Relaxed surfaces of N2CH (P21/c)

Miller indices refer to the conventional cell with roughly a = 3.7 Å, b = 9.9 Å, c = 11.0 Å, beta = 119.4°. A slab's termination, or an adsorbate's site, needn't be the most stable one. Unless it was free, the lattice is the bulk crystal's, which may come from another functional.

A (100) slab (32 C, 32 H and 64 N atoms), relaxed in r2SCAN:
128
Lattice="9.8865 0 0 0 10.9071 0 0 0 22.9863" pbc="T T F"
N 9.251 0.047 6.622
N 0.623 0.156 6.609
N 7.262 1.258 6.621
C 8.593 1.26 6.607
N 9.148 2.503 6.579
N 6.966 2.56 6.597
H 1.03 2.802 6.627
H 5.965 2.86 6.62
N 2.029 3.102 6.64
C 8.091 3.296 6.574
N 2.329 4.404 6.614
C 3.66 4.398 6.623
H 8.093 4.377 6.56
N 5.578 5.5 6.622
N 4.32 5.61 6.609
C 6.236 6.714 6.607
N 7.568 6.711 6.621
N 5.682 7.957 6.579
N 7.864 8.013 6.597
H 3.914 8.255 6.627
H 8.864 8.314 6.62
N 2.914 8.556 6.64
C 6.739 8.75 6.574
H 6.736 9.83 6.56
C 1.283 9.851 6.623
N 2.615 9.858 6.614
H 3.15 1.283 6.684
C 3.152 2.362 6.662
N 4.21 3.152 6.651
H 1.793 6.736 6.684
C 1.791 7.816 6.662
N 0.733 8.606 6.651
H 6.749 0.559 9.766
N 9.143 4.145 9.812
N 6.961 4.192 9.841
C 8.082 4.933 9.8
H 8.081 6.012 9.766
N 5.687 9.598 9.812
N 7.869 9.645 9.841
C 6.747 10.386 9.8
C 1.291 0.591 9.878
N 2.623 0.599 9.858
N 9.257 1.689 9.886
N 0.628 1.801 9.856
N 7.263 2.891 9.885
C 8.595 2.9 9.863
C 3.14 4.011 9.936
H 1.019 4.453 9.87
H 5.961 4.492 9.869
N 2.018 4.752 9.898
N 4.2 4.799 9.925
C 3.652 6.044 9.878
N 2.321 6.053 9.858
N 5.572 7.142 9.886
N 4.315 7.255 9.856
N 7.567 8.345 9.885
C 6.235 8.353 9.863
C 1.803 9.464 9.936
H 3.925 9.906 9.87
H 8.869 9.945 9.869
N 2.925 10.206 9.898
N 0.743 10.252 9.925
H 3.138 2.931 9.967
H 1.805 8.384 9.967
H 6.749 2.194 13.019
H 8.081 7.647 13.019
N 5.686 0.326 13.061
N 7.868 0.373 13.088
H 3.926 0.633 13.117
H 8.868 0.672 13.116
N 2.926 0.933 13.145
C 6.747 1.114 13.05
C 1.292 2.225 13.123
N 2.623 2.234 13.101
N 9.258 3.323 13.13
N 0.629 3.436 13.1
N 7.264 4.526 13.129
C 8.595 4.534 13.108
N 6.962 5.826 13.088
N 9.144 5.779 13.061
H 1.017 6.087 13.117
H 5.962 6.126 13.116
N 2.018 6.387 13.145
C 8.083 6.568 13.05
N 2.32 7.687 13.101
C 3.651 7.679 13.123
N 5.572 8.777 13.13
N 4.314 8.89 13.1
C 6.234 9.988 13.108
N 7.566 9.979 13.129
C 1.804 0.192 13.187
N 0.744 0.98 13.174
H 3.137 4.566 13.221
C 3.139 5.645 13.187
N 4.2 6.434 13.174
H 1.806 10.019 13.221
N 5.676 1.972 16.335
N 7.858 2.022 16.346
C 6.734 2.763 16.325
H 6.736 3.842 16.302
N 9.154 7.426 16.335
N 6.972 7.476 16.346
C 8.095 8.216 16.325
H 8.094 9.296 16.302
H 1.793 0.748 16.426
C 6.227 0.727 16.363
N 7.558 0.721 16.372
C 1.796 1.828 16.412
H 3.921 2.264 16.366
H 8.857 2.323 16.359
N 0.739 2.621 16.408
N 2.921 2.565 16.389
C 1.293 3.864 16.379
N 2.624 3.867 16.366
N 9.263 4.969 16.378
N 0.635 5.078 16.365
H 3.15 6.202 16.426
N 7.272 6.174 16.372
C 8.603 6.181 16.363
C 3.147 7.282 16.412
H 1.022 7.718 16.366
H 5.973 7.777 16.359
N 2.023 8.018 16.389
N 4.205 8.075 16.408
N 2.319 9.32 16.366
C 3.65 9.318 16.379
N 5.566 10.422 16.378
N 4.308 10.532 16.365

A (011) slab (16 C, 16 H and 32 N atoms), relaxed in r2SCAN:
64
Lattice="3.6665 0 0 -1.4153 13.816 0 0 0 28.8899" pbc="T T F"
H 1.308 1.056 6.554
H 0.562 12.43 7.151
N 1.1 0.561 7.405
C 0.051 13.136 7.788
N 0.497 1.213 8.415
N -0.312 12.936 9.031
C 0.516 0.301 9.382
H 3.038 3.062 9.533
N 2.186 4.98 9.946
N 0.589 9.686 10.074
C 2.554 3.745 10.211
H -0.183 11.556 10.348
N 1.157 7.464 10.541
N -0.044 0.611 10.612
N 0.001 10.652 10.789
C 0.598 8.668 10.927
C 1.658 5.381 11.131
N 2.286 13.466 11.431
N 2.255 3.419 11.487
N 1.11 6.604 11.461
H 2.429 2.547 12.013
C -0.33 10.214 12.013
N 1.682 4.456 12.097
N 0.038 8.954 12.141
H -0.824 10.83 12.75
C 1.75 13.729 12.666
N 2.616 1.077 13.106
H -0.178 7.807 13.388
N 1.753 12.749 13.577
H 0.461 5.297 13.831
C 2.272 0.788 14.346
N -0.349 7.233 14.261
C -0.02 5.953 14.544
N 1.185 13.324 14.629
H 1.79 1.445 15.059
N 2.749 7.808 15.313
H 1.014 12.75 15.502
N -0.365 5.665 15.784
H 1.66 9.727 16.14
C 2.753 6.829 16.224
N 0.798 11.603 16.749
N 0.57 2.286 16.792
H -0.177 4.194 16.877
C 1.166 10.343 16.877
N 1.141 0.137 17.428
N -0.004 3.322 17.403
N 2.217 7.092 17.459
C 0.593 1.361 17.759
C 0.238 11.889 17.963
N 0.835 9.905 18.101
N 2.295 6.13 18.278
N -0.321 13.093 18.349
H 1.019 9.002 18.542
C -0.302 2.996 18.679
N 0.246 10.871 18.815
N 0.065 1.762 18.944
H 2.88 3.679 19.357
C 1.735 6.44 19.508
N 1.147 7.621 19.859
N 1.754 5.529 20.475
C 0.784 7.422 21.102
N 1.152 6.18 21.485
H 0.274 8.127 21.739
H 0.943 5.685 22.336

A (11-1) slab (32 C, 32 H and 64 N atoms), relaxed in r2SCAN:
128
Lattice="9.7541 0 0 0.532 10.531 0 0 0 27.6506" pbc="T T F"
H 9.414 4.088 7.38
H 8.222 1.82 7.604
N 7.775 2.732 7.6
C 8.368 3.941 7.59
N 6.479 2.844 7.929
N 7.488 4.868 7.893
C 6.347 4.153 8.107
H 7.589 6.621 8.297
N 9.18 7.907 8.27
N 2.464 0.832 8.445
H 4.253 2.013 8.436
N 7.902 7.59 8.494
C 3.188 1.926 8.579
N 5.138 4.648 8.562
C 9.229 9.183 8.641
N 0.678 9.857 8.559
N 9.781 0.569 8.748
C 1.215 1.278 8.727
N 2.408 2.973 8.929
N 5.21 5.864 8.9
N 1.136 2.581 9.027
C 7.23 8.638 8.999
H 2.656 3.962 9.124
N 8.042 9.675 9.105
H 6.187 8.596 9.28
C 4.044 6.372 9.422
N 2.847 5.737 9.556
N 4.058 7.619 9.893
H 7.293 0.607 10.074
C 2.096 6.654 10.138
N 2.816 7.774 10.342
H 1.061 6.555 10.426
H 8.779 2.708 10.523
N 7.03 1.48 10.588
C 7.736 2.607 10.787
H 2.543 8.665 10.808
N 5.766 1.649 10.985
N 6.965 3.535 11.322
C 5.763 2.903 11.43
H 3.542 0.881 11.493
N 8.674 6.686 11.611
H 7.17 5.283 11.698
N 2.293 10.225 11.679
C 2.511 0.774 11.797
N 4.588 3.412 11.946
N 7.433 6.274 11.884
N 9.814 8.696 11.897
C 8.661 7.948 12.033
C 0.572 0.092 12.205
N 4.687 4.609 12.337
N 9.705 9.874 12.341
N 1.8 1.766 12.364
C 6.722 7.264 12.451
N 0.558 1.354 12.633
H 2.074 2.75 12.576
N 7.471 8.347 12.562
H 5.693 7.156 12.761
C 3.518 5.114 12.87
N 2.321 4.478 12.997
N 3.526 6.36 13.34
H 7.219 9.912 13.39
C 1.563 5.393 13.575
H 8.163 1.496 13.789
N 2.275 6.515 13.78
N 6.415 0.267 13.871
H 0.527 5.286 13.862
C 7.127 1.389 14.075
N 5.164 0.422 14.311
H 2.003 7.401 14.26
N 6.369 2.304 14.653
C 5.172 1.668 14.78
H 3.529 10.157 14.89
N 8.132 5.428 15.017
H 6.616 4.032 15.074
N 1.751 8.966 15.088
C 2.5 10.049 15.199
N 4.003 2.173 15.313
N 6.89 5.016 15.286
N 9.271 7.439 15.31
C 8.119 6.691 15.445
C 0.561 9.365 15.617
N 4.102 3.37 15.704
N 1.257 0.508 15.767
N 9.163 8.617 15.753
C 6.179 6.008 15.854
N 0.016 0.097 16.04
H 1.52 1.499 15.953
N 6.929 7.088 15.972
C 2.927 3.879 16.221
H 5.148 5.901 16.158
N 1.725 3.247 16.328
N 2.924 5.134 16.665
H 6.679 8.648 16.843
C 0.954 4.175 16.864
H 9.666 4.074 17.128
N 1.66 5.302 17.062
H 7.629 0.227 17.225
N 6.406 9.539 17.309
C 6.594 0.128 17.513
H 1.397 6.175 17.577
N 5.164 9.694 17.757
N 5.843 1.045 18.095
C 4.647 0.41 18.229
H 3.035 8.717 18.37
H 6.034 2.82 18.526
N 1.18 7.638 18.546
N 7.554 4.201 18.624
N 6.282 3.81 18.721
C 1.992 8.676 18.652
N 3.48 0.919 18.751
C 7.476 5.504 18.923
N 8.663 6.213 18.903
C 9.747 8.13 19.01
N 3.553 2.134 19.088
C 5.503 4.857 19.072
N 8.545 7.456 19.092
H 4.437 4.769 19.214
N 6.226 5.95 19.206
N 1.32 9.723 19.156
H 1.101 0.161 19.353
N 9.797 9.406 19.38
C 2.343 2.629 19.544
N 2.211 3.938 19.721
N 1.202 1.914 19.758
H 0.468 4.962 20.047
C 0.322 2.842 20.06
N 0.915 4.05 20.05
H 9.03 2.694 20.271

A (101) slab (40 C, 40 H and 80 N atoms), relaxed in r2SCAN:
160
Lattice="9.8865 0 0 0 13.0258 0 0 0 27.5973" pbc="T T F"
H 7.859 4.028 6.519
C 7.925 2.996 6.826
N 9.022 2.297 6.993
N 6.84 2.235 7.095
H 5.863 2.482 7.095
C 8.543 1.082 7.381
N 7.213 1.005 7.457
N 0.615 0.054 7.638
N 9.248 12.956 7.697
H 6.753 11.832 7.928
N 2.617 11.916 7.944
C 1.286 11.913 7.955
C 6.755 10.787 8.198
H 8.88 10.38 8.344
N 0.734 10.711 8.297
N 2.914 10.662 8.297
N 5.695 10.022 8.393
N 7.879 10.075 8.393
H 3.909 10.363 8.362
C 1.791 9.949 8.506
C 6.248 8.821 8.716
N 7.58 8.817 8.727
H 1.793 8.91 8.8
N 5.588 7.648 9.023
N 4.329 7.756 8.998
N 2.339 6.59 9.322
C 3.67 6.584 9.311
H 8.112 6.578 9.311
N 4.224 5.38 9.629
C 8.109 5.532 9.581
H 1.044 5.041 9.743
H 5.983 5.113 9.705
N 2.043 5.334 9.667
C 3.167 4.618 9.849
N 6.983 4.817 9.76
N 9.165 4.766 9.788
H 3.167 3.576 10.135
N 7.281 3.557 10.098
C 8.613 3.562 10.103
N 9.273 2.389 10.413
N 0.644 2.502 10.398
H 6.774 1.266 10.602
C 1.307 1.333 10.708
N 2.638 1.341 10.706
C 6.769 0.228 10.898
N 0.758 0.131 11.036
N 2.939 0.087 11.05
N 5.706 12.498 11.11
N 7.889 12.54 11.11
H 3.938 12.815 11.098
H 8.891 12.835 11.056
C 1.817 12.397 11.245
C 6.251 11.301 11.459
N 7.583 11.292 11.474
H 1.818 11.354 11.529
N 4.328 10.241 11.729
N 5.585 10.135 11.781
H 8.092 9.03 11.957
N 2.332 9.081 12.034
C 3.663 9.075 12.051
C 8.093 7.993 12.259
H 5.97 7.581 12.43
N 2.029 7.832 12.4
N 4.211 7.88 12.406
N 9.153 7.233 12.472
N 6.971 7.285 12.48
H 1.029 7.537 12.451
C 3.15 7.122 12.618
N 7.272 6.037 12.848
C 8.604 6.04 12.831
H 3.147 6.084 12.919
N 0.637 4.976 13.102
N 9.266 4.873 13.156
H 6.75 3.753 13.309
C 1.299 3.808 13.426
N 2.63 3.809 13.403
C 6.75 2.715 13.607
N 5.691 1.952 13.814
N 7.873 2.009 13.829
H 3.929 2.259 13.809
H 8.872 2.309 13.788
N 0.748 2.616 13.783
N 2.93 2.559 13.768
C 1.807 1.853 13.991
C 6.242 0.76 14.172
N 7.573 0.759 14.194
H 1.807 0.815 14.289
N 4.323 12.721 14.442
N 5.58 12.618 14.495
H 8.09 11.509 14.678
N 2.329 11.557 14.749
C 3.661 11.554 14.767
C 8.093 10.472 14.979
H 5.972 10.057 15.147
N 2.028 10.309 15.118
N 4.21 10.361 15.125
N 9.154 9.714 15.191
N 6.972 9.762 15.197
H 1.027 10.013 15.167
C 3.15 9.601 15.338
C 8.607 8.519 15.546
N 7.275 8.513 15.563
H 3.149 8.564 15.641
N 0.642 7.458 15.817
N 9.271 7.352 15.869
H 6.762 6.239 16.068
C 1.308 6.293 16.138
N 2.64 6.302 16.124
C 6.76 5.197 16.352
N 7.882 4.481 16.547
H 3.947 4.759 16.542
H 8.881 4.779 16.5
N 0.763 5.096 16.488
N 2.946 5.053 16.487
N 5.701 4.437 16.561
C 1.826 4.34 16.7
C 6.25 3.235 16.89
N 7.582 3.227 16.891
H 1.831 3.302 16.995
N 5.587 2.066 17.199
N 4.33 2.179 17.185
N 2.338 1.011 17.499
C 3.669 1.006 17.494
H 8.11 0.992 17.462
C 8.11 12.976 17.748
N 2.04 12.777 17.837
N 4.222 12.828 17.809
N 6.986 12.26 17.93
H 1.039 12.48 17.892
H 5.987 12.552 17.854
C 3.165 12.062 18.017
N 9.167 12.214 17.969
H 3.168 11.016 18.286
N 7.282 11.004 18.275
C 8.613 11.01 18.287
N 9.272 9.838 18.599
N 0.644 9.946 18.574
H 6.737 8.684 18.797
C 1.304 8.773 18.881
N 2.637 8.777 18.871
C 6.734 7.645 19.091
H 8.852 7.231 19.235
N 2.936 7.518 19.204
N 0.752 7.572 19.204
N 5.678 6.883 19.3
N 7.857 6.932 19.3
H 3.937 7.214 19.254
C 1.811 6.807 19.4
C 6.229 5.681 19.642
N 7.561 5.678 19.654
H 1.81 5.761 19.669
N 4.305 4.638 19.901
N 5.558 4.514 19.959
N 2.27 3.563 20.14
C 3.6 3.486 20.216
H 0.92 2.086 20.503
N 1.897 2.333 20.502
N 4.079 2.271 20.604
C 2.982 1.572 20.772
H 2.916 0.54 21.078

A (121) slab (40 C, 40 H and 80 N atoms), relaxed in r2SCAN with the first 70 atoms held:
160
Lattice="12.3091 0 0 7.0975 11.9378 0 0 0 27.5261" pbc="T T F"
N 16.546 8.831 11.213
H 10.194 4.62 11.288
H 4.03 4.666 11.271
H 11.009 10.738 11.493
H 17.153 10.784 11.477
N 10.801 6.573 11.552
N 10.622 2.005 11.661
N 10.896 5.253 11.731
N 4.933 4.733 11.791
H 5.372 6.825 11.866
C 5.653 5.817 12.132
C 11.86 7.036 12.214
N 12.068 8.4 12.246
C 11.475 1.105 12.267
N 5.51 3.624 12.259
N 12.545 11.071 12.348
N 18.447 11.688 12.32
H 5.805 1.251 12.408
C 11.98 4.957 12.471
C 6.086 0.243 12.674
H 12.26 3.949 12.737
N 6.716 5.45 12.826
N 12.618 6.067 12.798
N 12.555 1.576 12.887
C 6.59 4.095 12.879
N 13.095 8.738 12.899
C 13.304 10.102 12.931
C 7.201 11.321 13.013
H 7.482 10.312 13.28
N 0.824 0.466 13.354
N 14.267 11.884 13.415
N 7.444 3.195 13.484
N 14.362 10.564 13.594
H 8.01 6.353 13.668
H 14.154 6.399 13.652
H 1.727 0.534 13.874
H 7.871 0.58 13.858
N 8.617 8.307 13.933
N 8.438 3.739 14.042
N 8.712 6.987 14.112
N 15.058 6.467 14.172
H 15.497 8.559 14.246
C 15.778 7.55 14.513
C 9.291 2.838 14.647
N 3.326 5.357 14.639
C 9.675 8.769 14.595
N 9.884 10.133 14.627
N 3.263 0.866 14.728
N 9.165 1.484 14.701
H 3.621 2.985 14.789
C 9.795 6.69 14.852
C 3.902 1.976 15.055
H 10.076 5.682 15.118
N 4.532 7.183 15.206
N 10.434 7.8 15.178
N 10.371 3.31 15.267
C 4.406 5.828 15.259
N 10.911 10.471 15.28
C 11.119 11.835 15.312
C 10.228 1.116 15.394
H 10.509 0.108 15.66
N 10.948 2.2 15.735
N 4.985 1.68 15.795
N 5.259 4.928 15.865
N 5.081 0.36 15.974
H 5.826 8.087 16.049
H 11.97 8.133 16.033
H 5.687 2.313 16.238
H 11.852 2.267 16.255
N 6.432 10.04 16.313
H 8.558 1.263 6.37
N 9.391 1.292 6.934
H 9.856 3.379 7.122
N 9.929 0.145 7.377
C 10.101 2.355 7.358
C 10.977 0.579 8.069
N 11.115 1.942 8.082
N 18.904 11.589 8.677
H 12.49 2.795 8.992
H 6.16 3 9.082
N 13.039 4.764 9.201
N 0.476 0.189 9.267
N 13.181 3.446 9.395
N 7.079 3.039 9.493
H 7.52 5.135 9.615
C 7.808 4.118 9.835
C 14.099 5.266 9.828
N 14.277 6.639 9.846
N 7.668 1.91 9.916
N 14.752 9.336 9.915
N 8.346 9.88 9.917
C 8.434 11.234 9.873
H 15.119 11.441 9.989
C 1.977 3.184 10.108
C 15.388 10.434 10.26
H 2.281 2.183 10.383
N 2.592 4.317 10.4
C 8.768 2.37 10.504
N 8.891 3.729 10.468
N 15.3 7.002 10.492
C 15.496 8.372 10.518
N 9.503 11.748 10.501
C 9.417 9.552 10.607
H 9.736 8.556 10.871
N 16.457 10.147 11.034
N 10.113 10.658 10.962
N 9.635 1.461 11.09
N 6.238 5.472 16.45
N 6.523 8.72 16.487
N 12.863 8.231 16.575
H 13.264 10.335 16.613
C 13.566 9.338 16.899
C 7.094 4.563 17.043
C 7.504 10.49 16.981
N 7.706 11.86 17.012
N 13.348 2.591 17.073
N 6.979 3.207 17.056
H 13.67 4.717 17.071
N 13.456 7.145 17.067
C 7.614 8.424 17.223
C 13.973 3.719 17.352
H 7.888 7.412 17.476
N 1.651 0.271 17.631
C 1.836 1.642 17.649
N 14.632 9.005 17.604
N 8.263 9.52 17.557
C 8.042 2.822 17.739
N 8.166 5.023 17.685
C 14.529 7.65 17.683
H 8.337 1.807 17.971
N 2.775 3.453 18.059
N 8.749 3.9 18.12
N 2.906 2.137 18.265
N 15.383 6.766 18.304
H 15.994 10.001 18.435
H 3.453 4.101 18.478
H 9.653 3.963 18.629
N 9.481 0.004 18.77
N 16.382 7.307 18.857
N 16.676 10.622 18.903
H 11.497 6.562 19.272
C 4.922 6.385 19.448
C 10.533 0.441 19.476
N 10.742 1.806 19.502
N 11.153 4.457 19.472
N 4.787 5.028 19.45
C 11.803 5.589 19.623
C 17.753 10.31 19.662
H 5.725 9.294 19.887
N 18.378 11.4 20.047
N 11.779 2.167 20.124
C 11.976 3.538 20.066
C 5.842 4.623 20.119
N 6.002 6.831 20.084
H 6.113 3.602 20.336
N 12.949 5.358 20.288
N 6.566 5.692 20.505
H 13.692 6 20.508
N 13.084 4.055 20.583
H 7.448 5.721 20.991

A (012) slab (24 C, 24 H and 48 N atoms), relaxed in r2SCAN with the first 53 atoms held:
96
Lattice="3.6665 0 0 -1.4153 22.0025 0 0 0 30.7488" pbc="T T F"
C 0 13.48 11.72
N -0.305 14.785 11.834
N 2.236 2.975 12.229
C 1.724 21.294 12.233
H 2.405 1.967 12.442
C 1.653 4.948 12.552
N 1.139 7.1 12.585
N 0.58 9.359 12.671
N -0.357 12.837 12.818
N 1.706 20.091 12.802
N 2.608 0.28 13.004
N -0.87 15.03 13.02
N 1.671 3.759 13.151
N 1.112 6.018 13.237
C 0.598 8.169 13.27
H -0.153 11.151 13.381
N 0.015 10.143 13.593
C -0.888 13.826 13.589
N 1.141 20.335 13.988
C 0.836 21.64 14.102
N 0.067 8.169 14.523
H 1.596 16.379 14.593
C -0.289 9.43 14.692
H 0.972 19.548 14.652
N 2.237 13.707 14.853
H 1.781 0.064 14.976
H 0.47 4.169 15.183
N 2.265 12.528 15.305
H -0.136 6.688 15.507
C 1.125 16.806 15.466
H 2.906 9.856 15.566
N 0.769 18.067 15.635
C 0 4.595 16.057
N -0.305 5.9 16.171
C 1.724 12.41 16.57
N 0.82 16.093 16.565
H 0.989 15.085 16.778
C 0.238 18.066 16.889
N -0.276 20.218 16.922
N 0.58 0.474 17.007
N 1.706 11.206 17.139
N 3.309 3.953 17.155
N 1.193 13.398 17.34
N 2.797 6.145 17.356
N 0.256 16.877 17.488
N -0.303 19.136 17.573
C -0.817 21.287 17.606
H 3.513 2.266 17.717
N 0.015 1.258 17.93
C 2.778 4.941 17.926
N 1.141 11.451 18.324
C 0.836 12.756 18.439
N -1.348 21.287 18.86
H 0.573 21.909 6.546
H 1.513 2.423 6.959
C 1.484 0.328 7.402
N 1.214 1.648 7.528
N -0.361 21.677 8.451
N 0.611 1.89 8.702
C 0.533 0.669 9.231
H 3.023 3.281 10.271
N 3.625 0.563 10.492
H 0.468 13.039 10.854
N 2.265 21.4 10.97
C 2.539 3.706 11.135
H -0.111 15.554 11.211
N 2.181 4.96 11.298
H 1.522 7.612 18.886
C 3.375 0.533 19.022
H 0.953 10.66 18.989
N 2.229 4.827 19.181
H 0.349 13.182 19.301
N 2.281 3.657 19.661
C 1.031 8.019 19.758
H 2.887 0.954 19.885
N 0.68 9.273 19.961
N 0.682 7.282 20.827
C 1.699 3.563 20.914
H 0.853 6.283 21.009
N 2.716 13.614 21.1
C 0.109 9.244 21.201
N -0.372 11.385 21.218
N 1.7 2.386 21.533
N 1.099 4.566 21.626
H 1.894 15.408 21.582
N 0.096 8.036 21.76
C 2.719 12.493 21.823
N -0.456 10.314 21.874
N 2.104 14.479 21.916
N 1.075 2.672 22.688
C 0.71 3.969 22.727
N 2.142 12.608 23.052
C 1.761 13.863 23.072
H 0.839 1.923 23.318
H 0.18 4.425 23.548
H 1.241 14.362 23.875

A (110) slab (32 C, 32 H and 64 N atoms), relaxed in r2SCAN with the first 48 atoms held:
128
Lattice="10.5444 0 0 -1.767 10.763 0 0 0 26.2536" pbc="T T F"
N 9.854 1.674 11.001
H 9.789 4.345 11.14
N 8.564 10.027 11.113
C 0.118 0.579 11.232
N 0.123 4.795 11.482
N 0.208 6.127 11.532
H -0.7 8.343 11.49
C -0.863 9.41 11.455
N 1.373 0.791 11.625
N 0.083 10.315 11.763
H 1.445 3.168 11.909
C 1.282 4.236 11.875
C 1.45 6.324 11.969
H 1.079 10.173 12.044
N 2.151 5.179 12.193
N 1.882 7.623 12.15
N 2.802 10.15 12.526
N 3.071 7.705 12.568
H 3.874 5.155 12.675
C 3.503 9.004 12.749
C 5.438 0.33 12.844
H 5.274 1.397 12.809
N 4.869 5.014 12.956
N 5.347 3.774 13.093
H 5.652 6.986 13.229
N 4.745 9.202 13.187
N 4.83 10.534 13.236
C 5.816 5.919 13.263
C 6.602 3.986 13.486
H 7.475 0.22 13.579
N 6.933 5.301 13.606
N 7.41 2.891 13.717
N 8.58 3.196 14.084
N 9.056 0.786 14.195
H 8.515 5.867 14.222
C 9.388 2.101 14.315
C 10.173 0.169 14.538
N 9.393 6.316 14.565
N -1.067 7.648 14.614
H 8.57 9.865 14.572
N 0.098 2.313 14.708
N 0.575 1.073 14.845
H 0.171 4.69 14.992
C 0.007 5.757 14.957
H 1.571 0.932 15.126
C 0.175 7.846 15.052
N 0.607 9.145 15.233
N 0.876 6.701 15.275
H 6.42 2.24 6.645
N 7.383 2.052 6.873
N 7.799 0.784 7.005
C 8.375 2.919 7.146
H 8.264 3.991 7.112
C 9.07 0.944 7.356
N 9.464 2.251 7.453
N 8.081 10.583 7.584
N 0.488 0.109 7.908
H 0.565 2.742 8.061
N -0.773 8.461 8.064
C -0.463 9.782 8.141
N 1.438 3.204 8.38
N 1.491 4.539 8.444
H 0.563 6.827 8.444
C 0.367 7.887 8.385
N 0.805 10.04 8.492
N 1.314 8.819 8.642
C 2.613 2.665 8.742
H 2.792 1.598 8.764
C 2.736 4.76 8.857
H 2.309 8.693 8.914
N 3.148 6.066 9.046
N 3.468 3.626 9.051
N 4.342 6.16 9.448
N 4.078 8.608 9.416
H 5.148 3.653 9.611
C 4.772 7.457 9.635
C 4.955 9.541 9.739
H 4.802 10.608 9.708
N 6.145 3.511 9.895
N 6.621 2.267 10.018
N 6.016 7.644 10.075
N 6.109 8.972 10.132
C 7.094 4.41 10.213
H 6.932 5.48 10.194
C 7.877 2.472 10.412
N 8.21 3.785 10.544
H 6.99 9.418 10.467
N 8.684 1.372 10.636
N 3.293 0.91 15.576
N 1.806 9.23 15.616
H 3.999 2.923 15.829
H 2.581 6.714 15.805
C 2.236 10.53 15.789
C 4.167 1.857 15.866
N 3.574 6.578 16.103
N 5.336 1.304 16.231
N 4.055 5.339 16.246
N 3.487 10.735 16.192
H 4.359 8.552 16.346
C 4.525 7.486 16.389
H 6.208 1.756 16.581
C 5.317 5.558 16.621
N 5.648 6.873 16.724
N 6.121 4.459 16.855
N 7.304 4.751 17.192
N 7.753 2.334 17.269
H 7.261 7.493 17.311
C 8.101 3.644 17.409
H 9.024 0.627 17.603
C 8.865 1.697 17.592
N 8.138 7.928 17.657
N 8.247 9.252 17.726
N 9.36 3.833 17.799
N 9.822 2.586 17.911
H 9.433 6.276 18.065
C 9.294 7.346 18.05
H 0.272 2.43 18.181
C -1.046 9.415 18.172
N -0.609 10.715 18.341
N -0.364 8.259 18.385
N 1.997 2.49 18.633
N 2.355 0.054 18.726
H 2.636 4.531 18.737
C 2.76 1.374 18.847
C 2.843 3.476 18.824
N 4.048 2.972 19.147
N 4.023 1.631 19.168
H 4.918 3.458 19.299
